Relaxed structures from a DFT study of an adlayer of NH2 on Al/Co-terminated CoAl(110)

They can include metastable forms and reference structures, such as a clean host or a free molecule. Learned potentials proposed many of the starting structures, and made any amorphous part.

A slab (Al32Co32H28N14), relaxed in rev-vdW-DF2 with the first 32 atoms held:
106
Lattice="9.8332 0 0 -3.2777 9.2708 0 0 0 22.5" pbc="T T F"
Al 0 0 6
Co 2.458 0 6
Al 4.917 0 6
Co 7.375 0 6
Co -0.819 2.318 6
Al 1.639 2.318 6
Co 4.097 2.318 6
Al 6.555 2.318 6
Al -1.639 4.635 6
Co 0.819 4.635 6
Al 3.278 4.635 6
Co 5.736 4.635 6
Co -2.458 6.953 6
Al 0 6.953 6
Co 2.458 6.953 6
Al 4.917 6.953 6
Co 0.819 1.159 8.007
Al 3.278 1.159 8.007
Co 5.736 1.159 8.007
Al 8.194 1.159 8.007
Al 0 3.477 8.007
Co 2.458 3.477 8.007
Al 4.917 3.477 8.007
Co 7.375 3.477 8.007
Co -0.819 5.794 8.007
Al 1.639 5.794 8.007
Co 4.097 5.794 8.007
Al 6.555 5.794 8.007
Al -1.639 8.112 8.007
Co 0.819 8.112 8.007
Al 3.278 8.112 8.007
Co 5.736 8.112 8.007
Co 7.388 0.018 9.949
Al 4.918 0.016 10.025
Al 9.806 0.03 9.989
Al 6.551 2.31 9.987
Co 0.798 4.615 9.988
Co 5.712 4.604 9.981
Al -1.615 4.651 10.003
Co 2.448 6.938 9.951
Al 4.896 6.946 9.989
Co -2.456 6.969 9.974
Al -0.008 6.951 10.028
Co 2.489 0.021 10.083
Al 1.653 2.35 10.062
Co 4.107 2.308 10.095
Co 8.998 2.341 10.113
Al 3.305 4.62 10.055
Al 6.472 5.772 11.849
Co 5.823 1.22 11.929
Co 0.653 1.266 11.919
Co 7.424 3.427 11.851
Al 1.565 5.653 11.896
Al -1.723 8.136 11.937
Co 5.703 8.141 11.926
Al 3.35 8.193 11.868
Co 2.623 3.455 12.044
Co -0.914 5.838 12.04
Co 0.956 8.059 11.979
Co 4.061 5.861 12.075
Al 3.25 1.111 12.339
N 2.374 6.971 12.98
Al 8.529 0.952 13.339
Al 0.374 3.112 13.365
Al 4.731 3.443 13.491
N -1.457 7.166 13.53
N 1.621 0.971 13.606
N 6.658 3.663 13.605
N -0.351 4.827 13.615
N 0.683 9.095 13.629
N 6.66 0.831 13.741
N 4.546 5.308 13.926
N 5.623 8.423 13.898
N 2.079 3.696 14.002
H 2.282 7.024 14.006
H 1.45 0.081 14.088
H -2.129 6.653 14.14
H -0.585 7.173 14.062
H 1.589 9.181 14.075
H 7.019 2.916 14.2
H 6.835 4.523 14.176
H -1.217 4.839 14.178
H 0.259 5.393 14.228
H 3.311 9.173 14.183
H 4.932 7.814 14.346
H 6.523 8.155 14.306
H 0.023 8.752 14.331
H 6.149 1.445 14.406
H 1.814 1.645 14.353
H 2.031 4.651 14.37
H 5.379 5.665 14.446
H 3.734 5.594 14.481
H 2.744 3.217 14.641
N -0.64 2.163 14.787
N 4.493 2.519 15.14
H 4.091 1.6 15.312
H 8.553 2.74 15.342
H -0.094 1.619 15.46
N 7.152 5.681 15.642
H 4.712 2.97 16.029
H 6.749 4.95 16.246
H -0.66 5.988 16.177
N 0.363 6.215 16.228
H 6.927 6.546 16.157
H 0.803 5.448 16.746
H 0.457 7.042 16.825

A slab (Al32Co32H28N14), relaxed in rev-vdW-DF2 with the first 32 atoms held:
106
Lattice="9.8332 0 0 -3.2777 9.2708 0 0 0 22.5" pbc="T T F"
Al 0 0 6
Co 2.458 0 6
Al 4.917 0 6
Co 7.375 0 6
Co -0.819 2.318 6
Al 1.639 2.318 6
Co 4.097 2.318 6
Al 6.555 2.318 6
Al -1.639 4.635 6
Co 0.819 4.635 6
Al 3.278 4.635 6
Co 5.736 4.635 6
Co -2.458 6.953 6
Al 0 6.953 6
Co 2.458 6.953 6
Al 4.917 6.953 6
Co 0.819 1.159 8.007
Al 3.278 1.159 8.007
Co 5.736 1.159 8.007
Al 8.194 1.159 8.007
Al 0 3.477 8.007
Co 2.458 3.477 8.007
Al 4.917 3.477 8.007
Co 7.375 3.477 8.007
Co -0.819 5.794 8.007
Al 1.639 5.794 8.007
Co 4.097 5.794 8.007
Al 6.555 5.794 8.007
Al -1.639 8.112 8.007
Co 0.819 8.112 8.007
Al 3.278 8.112 8.007
Co 5.736 8.112 8.007
Al 3.297 4.623 9.941
Al -0.006 6.998 9.95
Co 2.427 0.009 10.039
Al 0.022 0.059 10.002
Al 1.626 2.342 9.967
Co 4.128 2.316 10.024
Al 6.542 2.253 10.042
Co 0.772 4.653 10.015
Al 8.178 4.673 9.96
Al 4.919 6.871 10.03
Co 2.485 6.956 10.05
Co 7.353 6.983 10.008
Al 1.638 9.236 9.972
Co -0.825 2.339 10.061
Co 5.739 4.61 10.068
Co 4.114 9.224 10.079
Co 2.545 3.534 11.844
Co 7.431 3.489 11.821
Co -0.917 5.951 11.83
Co 5.846 8.094 11.81
Al 3.307 1.179 11.89
Al 1.614 5.804 11.898
Co 5.723 0.846 12.045
Co 0.866 1.356 12.018
Co 0.669 8.135 12.018
Co 4.08 5.404 12.11
Al 8.232 1.157 12.179
Al 0.006 3.666 12.334
Al 6.559 5.754 12.274
Al 3.506 7.827 12.285
Al 5.173 3.072 12.859
Al -1.635 8.271 12.888
N 4.513 0.149 13.359
N 2.256 1.661 13.387
N 2.817 4.668 13.377
N 0.959 6.75 13.397
N 6.971 0.794 13.569
N -0.32 1.576 13.574
N -1.78 5.96 13.603
N 6.386 8.124 13.639
N 6.911 3.468 13.683
N 5.252 5.624 13.677
H 2.035 2.584 13.772
H 2.046 5.117 13.888
H 0.08 6.573 13.874
H 4.018 0.799 13.979
H -1.384 5.103 14.014
H 1.832 8.865 13.994
H 3.958 9.192 14.023
H -0.614 2.443 14.051
H 3.377 4.17 14.105
H 4.817 6.47 14.069
H 1.662 7.131 14.06
H 5.964 8.901 14.146
H 2.204 0.933 14.162
H 7.426 2.768 14.216
H 6.972 4.33 14.224
H 6.258 7.287 14.211
H 0.199 1.071 14.297
H 6.499 1.352 14.285
N 0.161 4.02 14.322
H -1.704 6.677 14.343
H 5.104 4.884 14.374
N 3.313 7.547 14.416
N 4.519 2.871 14.69
H 0.334 4.951 14.703
H 3.26 6.589 14.772
N -1.089 8.567 14.775
H 0.678 3.385 14.937
H 3.689 2.421 15.078
H 3.46 8.132 15.246
H -0.161 8.418 15.176
H 5.211 2.952 15.436
H -1.778 8.467 15.524

A slab (Al32Co32H28N14), relaxed in rev-vdW-DF2 with the first 32 atoms held:
106
Lattice="9.8332 0 0 -3.2777 9.2708 0 0 0 22.5" pbc="T T F"
Al 0 0 6
Co 2.458 0 6
Al 4.917 0 6
Co 7.375 0 6
Co -0.819 2.318 6
Al 1.639 2.318 6
Co 4.097 2.318 6
Al 6.555 2.318 6
Al -1.639 4.635 6
Co 0.819 4.635 6
Al 3.278 4.635 6
Co 5.736 4.635 6
Co -2.458 6.953 6
Al 0 6.953 6
Co 2.458 6.953 6
Al 4.917 6.953 6
Co 0.819 1.159 8.007
Al 3.278 1.159 8.007
Co 5.736 1.159 8.007
Al 8.194 1.159 8.007
Al 0 3.477 8.007
Co 2.458 3.477 8.007
Al 4.917 3.477 8.007
Co 7.375 3.477 8.007
Co -0.819 5.794 8.007
Al 1.639 5.794 8.007
Co 4.097 5.794 8.007
Al 6.555 5.794 8.007
Al -1.639 8.112 8.007
Co 0.819 8.112 8.007
Al 3.278 8.112 8.007
Co 5.736 8.112 8.007
Al 0.006 0.022 9.99
Al 4.975 0.001 10.037
Co -0.801 2.327 10.011
Al 1.634 2.306 9.984
Co 4.13 2.297 9.997
Al 6.567 2.305 10.047
Co 0.796 4.624 9.984
Al 8.184 4.635 9.984
Al 3.295 4.68 9.983
Co 7.321 6.942 10.009
Al -0.022 6.953 9.976
Co 2.445 6.968 10.021
Co -0.81 9.27 10.001
Co 4.11 9.264 10.036
Co 5.733 4.658 10.064
Al 4.854 6.942 10.127
Co 2.562 3.499 11.797
Co 7.33 3.618 11.942
Co -0.859 5.8 11.879
Co 0.833 8.117 11.92
Co 5.713 8.257 11.929
Al 3.29 1.129 11.99
Co 0.893 1.17 11.991
Al 8.155 1.265 12.036
Al 4.961 3.384 12.019
Al 1.548 5.801 11.96
Al -1.671 8.104 11.973
Co 5.777 1.077 12.141
Al 0.093 3.535 12.148
Al 6.426 5.896 12.301
Co 3.859 5.654 12.356
N -0.398 2.032 13.17
N 0.309 5.087 13.238
N -1.897 6.688 13.183
N 2.886 4.272 13.5
N 2.186 1.089 13.594
N 5.02 2.315 13.631
N 6.641 0.107 13.674
Al 2.687 7.581 13.72
N 5.23 5.685 13.83
N 5.931 8.503 13.783
N 0.857 8.139 13.897
H 4.388 9.164 13.853
N 7.537 3.791 14.002
H 2.065 4.597 14.025
H 1.938 1.939 14.109
H 4.155 1.976 14.072
H -1.326 4.102 14.126
H -3.265 9.249 14.07
H 2.075 0.279 14.215
H -0.211 1.911 14.172
H 3.558 3.859 14.16
H 0.075 5.431 14.178
H -1.616 6.526 14.159
H 5.082 4.803 14.331
H 0.172 7.495 14.299
H 0.718 9.056 14.327
H 5.72 2.348 14.377
H 6.933 4.507 14.425
H 6.158 7.687 14.357
H 6.33 0.603 14.519
H 4.991 6.421 14.503
H 7.428 2.93 14.553
N 3.074 6.939 15.461
H 3.176 5.931 15.591
H 2.383 7.246 16.153
H 5.885 8.953 16.425
H 4.479 8.099 16.486
N 6.565 2.027 16.553
H 7.172 1.22 16.802
H 5.639 1.828 16.944
N 5.037 8.822 16.983
H 6.917 2.834 17.076
H 5.326 8.429 17.881
